Relaxed structures: Ge/ZnS0.125Se0.625Te0.25 on Ge(110)

Each layer is strained to the substrate's lattice, and an alloy is one quasirandom cell.

Bulk ZnS0.125Se0.625Te0.25, strained in its (110) plane (2 S, 10 Se, 4 Te and 16 Zn atoms), relaxed in r2SCAN+rVV10:
32
Lattice="7.9903 0 0 0 11.3 0 0 0 8.1764" pbc="T T T"
Zn 3.977 5.59 0.935
Se 1.937 4.236 1.019
Se 6.041 4.245 1.022
Zn 0.006 5.719 1.015
Te 1.943 9.858 1.015
Se 6.081 9.856 1.007
Zn 4.104 11.222 1.024
Zn 7.921 0.175 1.091
Te 4.001 1.417 3.096
S 7.981 1.421 3.099
Zn 1.847 2.855 3.063
Zn 6.14 2.871 3.087
Te 3.997 7.036 3.088
Se 7.985 7.038 3.086
Zn 6.087 8.54 3.07
Zn 1.899 8.523 3.228
Zn 0.041 0.042 5.06
Se 1.948 4.231 5.111
Se 6.058 4.235 5.116
Zn 7.989 5.688 5.109
S 1.918 9.875 5.124
Se 6.045 9.876 5.114
Zn 3.916 11.093 5.105
Zn 4.015 5.544 5.192
Zn 1.973 8.453 7.003
Te 4.002 1.412 7.122
Se 7.983 1.394 7.133
Zn 6.103 2.904 7.144
Se 3.999 7.046 7.125
Se 7.986 7.04 7.128
Zn 6.018 8.473 7.133
Zn 1.887 2.891 7.157

A superlattice of the two layers (64 Ge, 4 S, 20 Se, 8 Te and 32 Zn atoms), relaxed in r2SCAN:
128
Lattice="7.9903 0 0 0 11.3 0 0 0 32.3334" pbc="T T T"
Ge 1.986 4.302 0.915
Ge 6.012 4.3 0.906
Ge 2.005 9.901 0.925
Ge 5.996 9.9 0.93
Ge 0.007 0 1.075
Ge 0.005 5.705 1.105
Ge 3.997 5.685 1.065
Ge 3.999 11.273 1.184
Ge 0.004 1.575 2.963
Ge 4.001 1.577 3.016
Ge 2.002 2.988 2.98
Ge 5.998 2.991 2.975
Ge 0.003 7.226 3.013
Ge 4.002 7.221 2.978
Ge 1.997 8.623 2.997
Ge 6.003 8.628 3.008
Ge 0.004 0.143 4.966
Ge 4 0.15 5
Ge 2.004 4.37 4.996
Ge 5.996 4.37 4.991
Ge 0.004 5.776 4.983
Ge 4 5.784 4.966
Ge 2.005 10.033 4.99
Ge 5.994 10.033 5.003
Ge 0.003 1.556 6.972
Ge 3.999 1.558 6.99
Ge 2.001 2.967 6.998
Ge 5.996 2.967 6.992
Ge 0.003 7.202 6.972
Ge 3.999 7.202 6.964
Ge 1.999 8.615 6.981
Ge 5.997 8.616 6.995
Ge 0.003 0.144 8.974
Ge 3.997 0.137 8.968
Ge 1.997 4.38 8.997
Ge 5.998 4.379 8.99
Ge 0.002 5.795 8.972
Ge 3.997 5.79 8.962
Ge 1.997 10.032 8.973
Ge 5.997 10.029 8.995
Ge 3.991 7.214 10.946
Ge 0.004 1.542 10.987
Ge 3.993 1.547 10.955
Ge 1.999 2.962 10.999
Ge 5.994 2.952 10.984
Ge 0.006 7.21 10.963
Ge 1.997 8.628 10.97
Ge 5.995 8.616 10.995
Ge 5.987 4.416 12.95
Ge 3.999 5.823 12.943
Ge 0 0.147 13.006
Ge 3.994 0.167 12.959
Ge 2.004 4.402 12.991
Ge 7.988 5.801 12.951
Ge 2.004 10.04 12.974
Ge 5.986 10.046 12.995
Ge 1.99 8.436 14.825
Ge 1.99 2.844 14.892
Ge 5.998 2.892 14.856
Ge 5.999 8.49 14.894
Ge 4.019 1.482 15.009
Ge 4.004 7.068 15.036
Ge 7.979 7.074 15.024
Ge 7.965 1.484 15.06
Zn 4.119 11.282 16.838
Zn 3.98 5.537 16.88
Zn 0.002 5.654 16.944
Se 1.954 4.115 17.038
Se 6.025 4.123 17.036
Se 6.054 9.802 17.028
Zn 7.906 0.174 17.057
Te 1.969 9.841 17.057
Te 3.999 1.257 19.081
Zn 1.85 2.693 19.08
Zn 6.138 2.699 19.091
Te 3.992 6.892 19.105
Se 7.985 6.9 19.086
Zn 6.078 8.39 19.065
S 7.985 1.271 19.158
Zn 1.901 8.378 19.227
Se 1.941 4.107 21.097
Se 6.049 4.104 21.095
Zn 7.978 5.562 21.111
S 1.915 9.732 21.123
Se 6.04 9.732 21.104
Zn 3.913 10.951 21.101
Zn 0.034 11.192 21.092
Zn 4.008 5.417 21.21
Zn 1.969 8.315 23.002
Te 3.991 1.276 23.114
Se 7.974 1.265 23.138
Zn 1.879 2.758 23.129
Zn 6.09 2.77 23.121
Se 3.995 6.914 23.138
Se 7.981 6.906 23.133
Zn 6.013 8.336 23.124
Zn 3.975 5.456 25.112
Se 1.936 4.104 25.163
Se 6.037 4.113 25.169
Zn 0.004 5.583 25.194
Te 1.936 9.72 25.188
Se 6.067 9.729 25.158
Zn 4.089 11.095 25.203
Zn 7.914 0.035 25.257
S 7.977 1.292 27.247
Zn 1.844 2.721 27.195
Zn 6.14 2.744 27.222
Zn 6.085 8.402 27.204
Te 3.999 1.289 27.284
Te 4 6.893 27.272
Se 7.979 6.898 27.265
Zn 1.899 8.371 27.394
Se 1.94 4.09 29.227
Se 6.05 9.733 29.229
Zn 0.04 11.189 29.183
Se 6.065 4.086 29.256
Zn 0.001 5.553 29.299
S 1.912 9.735 29.268
Zn 3.916 10.922 29.264
Zn 4.012 5.382 29.368
Se 0.018 1.276 31.249
Te 3.992 1.302 31.264
Zn 1.892 2.865 31.346
Se 0.012 6.995 31.294
Se 3.985 6.971 31.263
Zn 1.988 8.511 31.303
Zn 6 8.456 31.346
Zn 6.115 2.839 31.352
